Relaxed crystal structures

RuMo17S36 (Amm2), relaxed in HSE06+D3:
{"group": "Amm2", "cell": {"a": 11.897, "b": 9.293, "c": 16.272}, "sites": [["Ru", "2a", 0, 0, 0], ["Mo", "2a", 0, 0, 0.3181], ["Mo", "2a", 0, 0, 0.6472], ["Mo", "2b", 0.5, 0, 0.0954], ["Mo", "2b", 0.5, 0, 0.4285], ["Mo", "2b", 0.5, 0, 0.7617], ["Mo", "4d", 0, 0.1633, 0.8107], ["Mo", "4d", 0, 0.1641, 0.1527], ["Mo", "4d", 0, 0.1693, 0.4822], ["Mo", "4e", 0.5, 0.1665, 0.9286], ["Mo", "4e", 0.5, 0.1668, 0.262], ["Mo", "4e", 0.5, 0.1667, 0.595], ["S", "4c", 0.1302, 0, 0.4282], ["S", "4c", 0.1312, 0, 0.7562], ["S", "4c", 0.1337, 0, 0.1012], ["S", "4c", 0.3697, 0, 0.3177], ["S", "4c", 0.3697, 0, 0.6506], ["S", "4c", 0.3697, 0, 0.9846], ["S", "8f", 0.1241, 0.1541, 0.9279], ["S", "8f", 0.1299, 0.1691, 0.5927], ["S", "8f", 0.1318, 0.1667, 0.2627], ["S", "8f", 0.3695, 0.1669, 0.4841], ["S", "8f", 0.3696, 0.1664, 0.8177], ["S", "8f", 0.3698, 0.1669, 0.1511]]}

Mo17TcS36 (Amm2), relaxed in HSE06+D3:
{"group": "Amm2", "cell": {"a": 11.892, "b": 9.315, "c": 16.207}, "sites": [["Tc", "2a", 0, 0, -0.0089], ["Mo", "2a", 0, 0, 0.3171], ["Mo", "2a", 0, 0, 0.6488], ["Mo", "2b", 0.5, 0, 0.0952], ["Mo", "2b", 0.5, 0, 0.4285], ["Mo", "2b", 0.5, 0, 0.7617], ["Mo", "4d", 0, 0.1657, 0.8138], ["Mo", "4d", 0, 0.1654, 0.151], ["Mo", "4d", 0, 0.1679, 0.4829], ["Mo", "4e", 0.5, 0.1666, 0.9286], ["Mo", "4e", 0.5, 0.1667, 0.2619], ["Mo", "4e", 0.5, 0.1667, 0.595], ["S", "4c", 0.1302, 0, 0.428], ["S", "4c", 0.1307, 0, 0.7592], ["S", "4c", 0.1319, 0, 0.0972], ["S", "4c", 0.3696, 0, 0.3175], ["S", "4c", 0.3696, 0, 0.6506], ["S", "4c", 0.3697, 0, 0.9842], ["S", "8f", 0.1277, 0.1613, 0.928], ["S", "8f", 0.1303, 0.1676, 0.5937], ["S", "8f", 0.1311, 0.1665, 0.2617], ["S", "8f", 0.3695, 0.1668, 0.484], ["S", "8f", 0.3696, 0.1665, 0.8175], ["S", "8f", 0.3697, 0.1668, 0.1508]]}

NiMo17S36 (Amm2), relaxed in HSE06+D3:
{"group": "Amm2", "cell": {"a": 11.874, "b": 9.378, "c": 16.152}, "sites": [["Ni", "2a", 0, 0, 0], ["Mo", "2a", 0, 0, 0.3256], ["Mo", "2a", 0, 0, 0.661], ["Mo", "2b", 0.5, 0, 0.2159], ["Mo", "2b", 0.5, 0, 0.5494], ["Mo", "2b", 0.5, 0, 0.8829], ["Mo", "4d", 0, 0.1623, 0.4936], ["Mo", "4d", 0, 0.1683, 0.8266], ["Mo", "4d", 0, 0.1716, 0.1596], ["Mo", "4e", 0.5, 0.1668, 0.0494], ["Mo", "4e", 0.5, 0.1667, 0.3827], ["Mo", "4e", 0.5, 0.1667, 0.7161], ["S", "4c", 0.1278, 0, 0.8854], ["S", "4c", 0.1297, 0, 0.2131], ["S", "4c", 0.1316, 0, 0.5498], ["S", "4c", 0.3696, 0, 0.3271], ["S", "4c", 0.3696, 0, 0.6607], ["S", "4c", 0.3696, 0, 0.9941], ["S", "8f", 0.1304, 0.166, 0.3819], ["S", "8f", 0.1295, 0.1709, 0.0494], ["S", "8f", 0.131, 0.1652, 0.7166], ["S", "8f", 0.3694, 0.1668, 0.1606], ["S", "8f", 0.3694, 0.1665, 0.8274], ["S", "8f", 0.3695, 0.1666, 0.4939]]}

NiMo17S36 (Amm2), no spin, relaxed in HSE06+D3:
{"group": "Amm2", "cell": {"a": 11.874, "b": 9.323, "c": 16.233}, "sites": [["Ni", "2a", 0, 0, 0], ["Mo", "2a", 0, 0, 0.3117], ["Mo", "2a", 0, 0, 0.6417], ["Mo", "2b", 0.5, 0, 0.0886], ["Mo", "2b", 0.5, 0, 0.422], ["Mo", "2b", 0.5, 0, 0.7551], ["Mo", "4d", 0, 0.1626, 0.8072], ["Mo", "4d", 0, 0.1656, 0.1478], ["Mo", "4d", 0, 0.1686, 0.4744], ["Mo", "4e", 0.5, 0.1668, 0.2554], ["Mo", "4e", 0.5, 0.1668, 0.5883], ["Mo", "4e", 0.5, 0.1666, 0.9219], ["S", "4c", 0.1287, 0, 0.093], ["S", "4c", 0.1305, 0, 0.4216], ["S", "4c", 0.1313, 0, 0.7518], ["S", "4c", 0.3696, 0, 0.311], ["S", "4c", 0.3696, 0, 0.6439], ["S", "4c", 0.3696, 0, 0.9776], ["S", "8f", 0.1276, 0.1619, 0.922], ["S", "8f", 0.1298, 0.1694, 0.5868], ["S", "8f", 0.1318, 0.1675, 0.257], ["S", "8f", 0.3695, 0.1665, 0.811], ["S", "8f", 0.3693, 0.1668, 0.4774], ["S", "8f", 0.3696, 0.1667, 0.1443]]}

IrMo17S36 (Cm), relaxed in HSE06+D3:
{"group": "Cm", "cell": {"a": 16.243, "b": 9.34, "c": 11.9, "beta": 89.65}, "sites": [["Ir", "2a", -0.0225, 0, -0.0202], ["Mo", "2a", 0.3338, 0, 0.001], ["Mo", "2a", 0.6667, 0, 0.0014], ["Mo", "4b", 0.0001, 0.3344, 0.0001], ["Mo", "4b", 0.3331, 0.3298, -0.0029], ["Mo", "4b", 0.6686, 0.335, 0.0075], ["S", "2a", 0.1275, 0, 0.1485], ["S", "2a", 0.1052, 0, -0.1158], ["S", "2a", 0.4445, 0, 0.1304], ["S", "2a", 0.4453, 0, -0.1301], ["S", "2a", 0.7785, 0, 0.1284], ["S", "2a", 0.7763, 0, -0.1312], ["S", "4b", 0.1101, 0.3333, 0.1328], ["S", "4b", 0.1126, 0.3303, -0.1271], ["S", "4b", 0.4456, 0.3357, 0.1243], ["S", "4b", 0.4407, 0.3201, -0.1389], ["S", "4b", 0.7808, 0.3317, 0.1323], ["S", "4b", 0.7755, 0.3369, -0.1293], ["Mo", "2a", 0.1113, 0, 0.4998], ["Mo", "2a", 0.4444, 0, 0.4997], ["Mo", "2a", 0.7778, 0, 0.4999], ["Mo", "4b", 0.1113, 0.3334, 0.5001], ["Mo", "4b", 0.4445, 0.3334, 0.5001], ["Mo", "4b", 0.7778, 0.3333, 0.4999], ["S", "2a", 0.0007, 0, 0.3699], ["S", "2a", 0.3339, 0, 0.3696], ["S", "2a", 0.6675, 0, 0.3698], ["S", "4b", 0.0006, 0.3331, 0.3697], ["S", "4b", 0.3341, 0.3334, 0.3698], ["S", "4b", 0.6674, 0.3329, 0.37], ["S", "2a", -0.0003, 0, 0.6304], ["S", "2a", 0.3329, 0, 0.6301], ["S", "2a", 0.6663, 0, 0.6303], ["S", "4b", -0.0003, 0.3337, 0.6298], ["S", "4b", 0.3327, 0.3333, 0.63], ["S", "4b", 0.6662, 0.3336, 0.6303]]}

PtMo17S36 (Amm2), relaxed in HSE06+D3:
{"group": "Amm2", "cell": {"a": 11.878, "b": 9.32, "c": 16.313}, "sites": [["Pt", "2a", 0, 0, 0], ["Mo", "2a", 0, 0, 0.3091], ["Mo", "2a", 0, 0, 0.6378], ["Mo", "2b", 0.5, 0, 0.086], ["Mo", "2b", 0.5, 0, 0.4192], ["Mo", "2b", 0.5, 0, 0.7522], ["Mo", "4d", 0, 0.1642, 0.1455], ["Mo", "4d", 0, 0.1635, 0.8018], ["Mo", "4d", 0, 0.1691, 0.4708], ["Mo", "4e", 0.5, 0.1668, 0.2526], ["Mo", "4e", 0.5, 0.1665, 0.5855], ["Mo", "4e", 0.5, 0.1665, 0.9192], ["S", "4c", 0.1304, 0, 0.4187], ["S", "4c", 0.131, 0, 0.7469], ["S", "4c", 0.1352, 0, 0.0971], ["S", "4c", 0.3697, 0, 0.3084], ["S", "4c", 0.3696, 0, 0.6411], ["S", "4c", 0.3696, 0, 0.9751], ["S", "8f", 0.1294, 0.1648, 0.9149], ["S", "8f", 0.1293, 0.1698, 0.583], ["S", "8f", 0.1321, 0.1673, 0.2542], ["S", "8f", 0.3697, 0.1664, 0.8082], ["S", "8f", 0.3699, 0.167, 0.1417], ["S", "8f", 0.3695, 0.1668, 0.4747]]}

Mo17ReS36 (P-6m2), relaxed in HSE06+D3:
{"group": "P-6m2", "cell": {"a": 9.34, "c": 11.878}, "sites": [["Mo", "1a", 0, 0, 0], ["Mo", "1c", "1/3", "2/3", 0], ["Mo", "3k", 0.1111, 0.8889, 0.5], ["Mo", "3k", 0.4444, 0.5556, 0.5], ["Mo", "3k", 0.7777, 0.2223, 0.5], ["Mo", "6l", 0.0015, 0.3341, 0], ["Re", "1e", "2/3", "1/3", 0], ["S", "2g", 0, 0, 0.3694], ["S", "2h", "1/3", "2/3", 0.3693], ["S", "2i", "2/3", "1/3", 0.3694], ["S", "6n", 0.1111, 0.8889, 0.1306], ["S", "6n", 0.4443, 0.5557, 0.1307], ["S", "6n", 0.7772, 0.2228, 0.1291], ["S", "12o", 0, 0.3333, 0.3694]]}

MnMo17S36 (Amm2), relaxed in HSE06+D3:
{"group": "Amm2", "cell": {"a": 11.88, "b": 9.317, "c": 16.215}, "sites": [["Mn", "2a", 0, 0, 0], ["Mo", "2a", 0, 0, 0.3273], ["Mo", "2a", 0, 0, 0.6586], ["Mo", "2b", 0.5, 0, 0.1053], ["Mo", "2b", 0.5, 0, 0.4386], ["Mo", "2b", 0.5, 0, 0.7718], ["Mo", "4d", 0, 0.1638, 0.8235], ["Mo", "4d", 0, 0.1665, 0.1623], ["Mo", "4d", 0, 0.1663, 0.4924], ["Mo", "4e", 0.5, 0.1668, 0.2719], ["Mo", "4e", 0.5, 0.1668, 0.6051], ["Mo", "4e", 0.5, 0.1665, 0.9386], ["S", "4c", 0.1283, 0, 0.1053], ["S", "4c", 0.1311, 0, 0.4374], ["S", "4c", 0.1313, 0, 0.7686], ["S", "4c", 0.3696, 0, 0.3275], ["S", "4c", 0.3697, 0, 0.6606], ["S", "4c", 0.3697, 0, 0.9943], ["S", "8f", 0.1251, 0.1575, 0.9397], ["S", "8f", 0.1301, 0.1681, 0.6035], ["S", "8f", 0.1316, 0.167, 0.2723], ["S", "8f", 0.3694, 0.1668, 0.494], ["S", "8f", 0.3695, 0.1665, 0.8276], ["S", "8f", 0.3695, 0.1666, 0.1609]]}

MnMo17S36 (Amm2), relaxed in r2SCAN+rVV10:
{"group": "Amm2", "cell": {"a": 12.412, "b": 9.494, "c": 16.518}, "sites": [["Mn", "2a", 0, 0, 0.0007], ["Mo", "2a", 0, 0, 0.3276], ["Mo", "2a", 0, 0, 0.6592], ["Mo", "2b", 0.5, 0, 0.1051], ["Mo", "2b", 0.5, 0, 0.4384], ["Mo", "2b", 0.5, 0, 0.7717], ["Mo", "4d", 0, 0.1641, 0.8241], ["Mo", "4d", 0, 0.1662, 0.1621], ["Mo", "4d", 0, 0.1669, 0.4932], ["Mo", "4e", 0.5, 0.1667, 0.2718], ["Mo", "4e", 0.5, 0.1668, 0.605], ["Mo", "4e", 0.5, 0.1666, 0.9384], ["S", "4c", 0.1228, 0, 0.1048], ["S", "4c", 0.1257, 0, 0.4379], ["S", "4c", 0.1262, 0, 0.7693], ["S", "4c", 0.3747, 0, 0.3274], ["S", "4c", 0.3747, 0, 0.6606], ["S", "4c", 0.3747, 0, 0.9941], ["S", "8f", 0.1195, 0.1566, 0.9404], ["S", "8f", 0.1252, 0.1679, 0.604], ["S", "8f", 0.1262, 0.1669, 0.2724], ["S", "8f", 0.3745, 0.1668, 0.494], ["S", "8f", 0.3746, 0.1666, 0.8274], ["S", "8f", 0.3746, 0.1666, 0.1607]]}

Mo17TcS36 (Amm2), relaxed in r2SCAN+rVV10:
{"group": "Amm2", "cell": {"a": 12.422, "b": 9.503, "c": 16.527}, "sites": [["Mo", "2a", 0, 0, 0], ["Mo", "2a", 0, 0, 0.3333], ["Mo", "2a", 0, 0, 0.6667], ["Mo", "2b", 0.5, 0, 0.1109], ["Mo", "2b", 0.5, 0, 0.7789], ["Mo", "4d", 0, 0.1667, 0.1666], ["Mo", "4d", 0, 0.1666, 0.4999], ["Mo", "4d", 0, 0.1667, 0.8334], ["Mo", "4e", 0.5, 0.1655, 0.2769], ["Mo", "4e", 0.5, 0.1659, 0.6141], ["Mo", "4e", 0.5, 0.1678, 0.9448], ["Tc", "2b", 0.5, 0, 0.4375], ["S", "4c", 0.1252, 0, 0.111], ["S", "4c", 0.1252, 0, 0.4443], ["S", "4c", 0.1252, 0, 0.7778], ["S", "4c", 0.3737, 0, 0.3312], ["S", "4c", 0.3744, 0, 0.6685], ["S", "4c", 0.375, 0, 0], ["S", "8f", 0.1252, 0.1667, 0.2777], ["S", "8f", 0.1252, 0.1666, 0.611], ["S", "8f", 0.1253, 0.1667, 0.9444], ["S", "8f", 0.3741, 0.1664, 0.1664], ["S", "8f", 0.3749, 0.1676, 0.8341], ["S", "8f", 0.3773, 0.1619, 0.4999]]}
